Relaxed crystal structures

Nb27N (I4/mmm), no spin, relaxed in r2SCAN:
{"group": "I4/mmm", "cell": {"a": 9.88, "c": 10.113}, "sites": [["N", "2a", 0, 0, 0], ["Nb", "4e", 0, 0, 0.2026], ["Nb", "2b", 0, 0, 0.5], ["Nb", "16n", 0, 0.3356, 0.1673], ["Nb", "8j", 0.1669, 0.5, 0], ["Nb", "16m", 0.3294, 0.3294, 0.1624], ["Nb", "8h", 0.1589, 0.1589, 0]]}

Ta27N (I4/mmm), no spin, relaxed in r2SCAN:
{"group": "I4/mmm", "cell": {"a": 9.888, "c": 10.109}, "sites": [["N", "2a", 0, 0, 0], ["Ta", "4e", 0, 0, 0.2018], ["Ta", "2b", 0, 0, 0.5], ["Ta", "16n", 0, 0.3343, 0.1676], ["Ta", "8j", 0.1647, 0.5, 0], ["Ta", "16m", 0.3288, 0.3288, 0.1613], ["Ta", "8h", 0.1581, 0.1581, 0]]}

ZrTaCu (P4/nmm), relaxed in r2SCAN:
{"group": "P4/nmm", "origin": 2, "cell": {"a": 3.347, "c": 9.372}, "sites": [["Zr", "2c", 0.25, 0.25, 0.2267], ["Ta", "2c", 0.25, 0.25, 0.58], ["Cu", "2c", 0.25, 0.25, 0.9335]]}
